Relaxed structures: Fm-3m Rh(110) on I41/amd YPO4(100)

8 cells of Rh(110) on 2 of YPO4(100), with [1-12] along [01-1]; the film is strained by +4.0% and −2.4% in the plane and −0.2% along its normal. The learned potential PET-MAD placed the film on the substrate, for up to three pairs of terminations. DFT then relaxed up to 6 Å on each side of the interface, with the rest of the substrate held and the rest of the film rigid, and the same atoms of each slab alone.

The interface (O96P24Rh72Y24), relaxed in r2SCAN+rVV10:
216
Lattice="6.0219 6.8611 0 -6.0219 6.8611 0 0 0 46.08" pbc="T T F"
O -0.992 3.429 7.114
O -0.516 6.861 7.114
O 5.505 6.861 7.114
O -0.992 10.29 7.114
O 1.023 2.244 8.224
P 0.017 3.43 8.234
O 1.021 4.618 8.22
O -2.529 5.674 8.222
O 3.493 5.674 8.222
P -1.525 6.861 8.235
P 4.497 6.861 8.235
O -2.53 8.047 8.225
O 3.492 8.047 8.225
O 1.023 9.105 8.224
P 0.017 10.291 8.234
O 1.021 11.479 8.22
Y -2.919 3.431 8.358
Y -4.612 6.861 8.355
Y 1.41 6.861 8.355
Y -2.919 10.292 8.358
O -0.873 3.432 9.523
O -0.633 6.86 9.523
O 5.389 6.86 9.523
O -0.873 10.293 9.523
O 2.481 3.433 10.541
O -3.989 6.859 10.541
O 2.033 6.859 10.541
O 2.481 10.294 10.541
O 0.559 2.226 11.743
Y -1.488 3.431 11.737
P 1.514 3.431 11.742
O 0.558 4.636 11.746
O -2.064 5.656 11.744
O 3.958 5.656 11.744
P -3.02 6.861 11.741
Y -0.018 6.862 11.738
P 3.001 6.861 11.741
Y 6.004 6.862 11.738
O -2.066 8.067 11.743
O 3.956 8.067 11.743
O 0.559 9.087 11.743
Y -1.488 10.293 11.737
P 1.514 10.292 11.742
O 0.558 11.497 11.746
O 2.462 3.431 12.952
O -3.968 6.861 12.952
O 2.054 6.861 12.952
O 2.462 10.292 12.952
O -0.957 3.43 13.975
O -0.549 6.861 13.975
O 5.473 6.861 13.975
O -0.957 10.292 13.975
O 0.956 2.227 15.179
Y -3.011 3.431 15.179
P 0 3.431 15.179
Y 3.011 3.431 15.179
O 0.956 4.634 15.179
O -2.462 5.658 15.179
O 3.56 5.658 15.179
Y -4.516 6.861 15.179
P -1.506 6.861 15.179
Y 1.505 6.861 15.179
P 4.516 6.861 15.179
O -2.462 8.065 15.179
O 3.56 8.065 15.179
O 0.956 9.088 15.179
P 0 10.292 15.179
O 0.956 11.495 15.179
O -0.957 3.43 16.382
O -0.549 6.861 16.382
O 5.473 6.861 16.382
O -0.957 10.292 16.382
O 2.462 3.431 17.406
O -3.968 6.861 17.406
O 2.054 6.861 17.406
O 2.462 10.292 17.406
Y 0 0 18.609
O 0.549 2.227 18.609
Y -1.506 3.43 18.609
P 1.506 3.431 18.609
O 0.549 4.634 18.609
O -2.054 5.658 18.609
O 3.967 5.658 18.609
P -3.011 6.861 18.609
Y 0 6.861 18.609
P 3.011 6.861 18.609
O -2.054 8.065 18.609
O 3.967 8.065 18.609
O 0.549 9.088 18.609
Y -1.506 10.292 18.609
P 1.505 10.292 18.609
O 0.549 11.495 18.609
O 2.462 3.431 19.813
O -3.968 6.861 19.813
O 2.054 6.861 19.813
O 2.462 10.292 19.813
O -0.957 3.43 20.837
O -0.549 6.861 20.837
O 5.473 6.861 20.837
O -0.957 10.292 20.837
O 0.955 2.222 22.043
Y -3.007 3.428 22.032
Y 3.005 3.43 22.036
O 3.564 5.653 22.044
Y -4.509 6.86 22.041
Y 1.5 6.86 22.028
P 4.522 6.859 22.045
O -2.463 8.067 22.042
O 3.562 8.062 22.045
O 0.954 9.088 22.044
P -0.005 10.292 22.046
O 0.954 11.497 22.046
P -0.008 3.424 22.055
O 0.95 4.631 22.057
O -2.458 5.657 22.052
P -1.501 6.864 22.053
O 5.492 6.856 23.245
O -0.973 10.294 23.248
O -0.966 3.409 23.263
O -0.55 6.876 23.267
O 2.078 6.845 24.213
O 2.432 10.299 24.228
O 2.442 3.394 24.262
O -3.932 6.873 24.283
O 0.504 4.631 25.431
O 4.024 5.664 25.428
P 3.058 6.863 25.393
O 4.031 8.056 25.406
O 0.475 9.061 25.4
P 1.458 10.248 25.412
Y -1.532 3.413 25.54
P 1.503 3.461 25.489
O -2.017 5.638 25.488
Y -5.977 6.846 25.477
P -3.021 6.809 25.531
Y 0.023 6.844 25.535
Y -1.557 10.281 25.483
O 0.498 11.453 25.48
O 0.57 2.23 25.574
O -2.083 8.039 25.638
O 2.49 3.582 26.649
O 2.077 6.887 26.572
O 2.436 10.174 26.591
O -4.022 6.689 26.68
Rh 0.297 1.19 28.521
Rh -0.402 3.7 28.539
Rh 3.374 4.451 28.493
Rh -1.111 6.221 28.533
Rh -1.816 8.743 28.512
Rh 1.114 12.359 28.499
Rh 2.651 7.099 28.559
Rh 1.85 9.732 28.553
Rh 4.855 6.245 29.732
Rh 0.394 7.959 29.742
Rh 4.124 8.841 29.747
Rh -0.358 10.56 29.725
Rh 1.875 2.817 29.791
Rh -2.64 4.547 29.765
Rh 1.124 5.386 29.757
Rh -3.391 7.118 29.798
Rh 0.37 1.106 31.097
Rh -0.379 3.684 31.127
Rh 3.382 4.534 31.074
Rh -1.139 6.255 31.114
Rh 2.623 7.11 31.091
Rh -1.879 8.832 31.072
Rh 1.884 9.686 31.092
Rh 1.12 12.264 31.076
Rh 4.879 6.251 32.442
Rh 0.375 7.976 32.446
Rh 4.13 8.822 32.447
Rh -0.377 10.547 32.441
Rh 1.881 2.826 32.461
Rh -2.644 4.537 32.458
Rh 1.128 5.402 32.457
Rh -3.394 7.113 32.461
Rh 0.371 1.109 33.769
Rh -0.382 3.682 33.769
Rh 3.381 4.54 33.769
Rh -1.135 6.255 33.769
Rh 2.629 7.113 33.769
Rh -1.888 8.828 33.769
Rh 1.876 9.686 33.769
Rh 1.123 12.259 33.769
Rh 1.876 2.826 35.057
Rh -2.641 4.541 35.057
Rh 1.123 5.399 35.057
Rh 4.887 6.256 35.057
Rh -3.394 7.114 35.057
Rh 0.37 7.971 35.057
Rh 4.134 8.829 35.057
Rh -0.383 10.544 35.057
Rh 0.376 1.106 36.423
Rh -0.376 3.679 36.423
Rh 3.387 4.537 36.423
Rh -1.129 6.252 36.423
Rh 2.635 7.11 36.423
Rh -1.882 8.825 36.423
Rh 1.882 9.683 36.423
Rh 1.129 12.256 36.423
Rh 1.883 2.819 37.779
Rh -2.634 4.534 37.779
Rh 1.13 5.392 37.779
Rh 4.894 6.25 37.779
Rh -3.387 7.107 37.779
Rh 0.377 7.965 37.779
Rh 4.141 8.823 37.779
Rh -0.376 10.538 37.779
Rh 0.377 1.104 38.968
Rh -0.376 3.677 38.968
Rh 3.388 4.534 38.968
Rh -1.128 6.25 38.968
Rh 2.635 7.107 38.968
Rh -1.881 8.823 38.968
Rh 1.883 9.68 38.968
Rh 1.13 12.253 38.968

The strained slab of Fm-3m Rh(110) alone (Rh72), relaxed in r2SCAN+rVV10:
72
Lattice="6.0219 6.8611 0 -6.0219 6.8611 0 0 0 24" pbc="T T F"
Rh 0.373 1.097 6.79
Rh -0.38 3.67 6.79
Rh 3.384 4.527 6.79
Rh -1.133 6.243 6.79
Rh 2.631 7.1 6.79
Rh -1.885 8.816 6.79
Rh 1.878 9.673 6.79
Rh 1.125 12.246 6.79
Rh 1.877 2.813 7.981
Rh -2.64 4.528 7.981
Rh 1.124 5.386 7.981
Rh 4.888 6.244 7.981
Rh -3.392 7.101 7.981
Rh 0.371 7.959 7.981
Rh 4.135 8.816 7.981
Rh -0.381 10.532 7.981
Rh 0.369 1.102 9.331
Rh -0.384 3.675 9.331
Rh 3.38 4.532 9.331
Rh -1.137 6.247 9.331
Rh 2.627 7.105 9.331
Rh -1.89 8.82 9.331
Rh 1.874 9.678 9.331
Rh 1.121 12.251 9.331
Rh 1.873 2.818 10.694
Rh -2.643 4.533 10.694
Rh 1.121 5.391 10.694
Rh 4.884 6.248 10.694
Rh -3.396 7.106 10.694
Rh 0.368 7.963 10.694
Rh 4.132 8.821 10.694
Rh -0.385 10.536 10.694
Rh 0.366 1.103 12.011
Rh -0.387 3.676 12.011
Rh 3.377 4.533 12.011
Rh -1.14 6.249 12.011
Rh 2.624 7.106 12.011
Rh -1.892 8.822 12.011
Rh 1.871 9.679 12.011
Rh 1.118 12.252 12.011
Rh 1.871 2.819 13.3
Rh -2.646 4.534 13.3
Rh 1.118 5.392 13.3
Rh 4.882 6.25 13.3
Rh -3.398 7.107 13.3
Rh 0.365 7.965 13.3
Rh 4.129 8.822 13.3
Rh -0.387 10.538 13.3
Rh 0.372 1.1 14.665
Rh -0.381 3.672 14.665
Rh 3.382 4.53 14.665
Rh -1.134 6.245 14.665
Rh 2.63 7.103 14.665
Rh -1.887 8.818 14.665
Rh 1.877 9.676 14.665
Rh 1.124 12.249 14.665
Rh 1.878 2.813 16.021
Rh -2.639 4.528 16.021
Rh 1.125 5.385 16.021
Rh 4.889 6.243 16.021
Rh -3.391 7.101 16.021
Rh 0.372 7.958 16.021
Rh 4.136 8.816 16.021
Rh -0.381 10.531 16.021
Rh 0.372 1.097 17.21
Rh -0.38 3.67 17.21
Rh 3.383 4.528 17.21
Rh -1.133 6.243 17.21
Rh 2.631 7.101 17.21
Rh -1.886 8.816 17.21
Rh 1.878 9.674 17.21
Rh 1.125 12.246 17.21
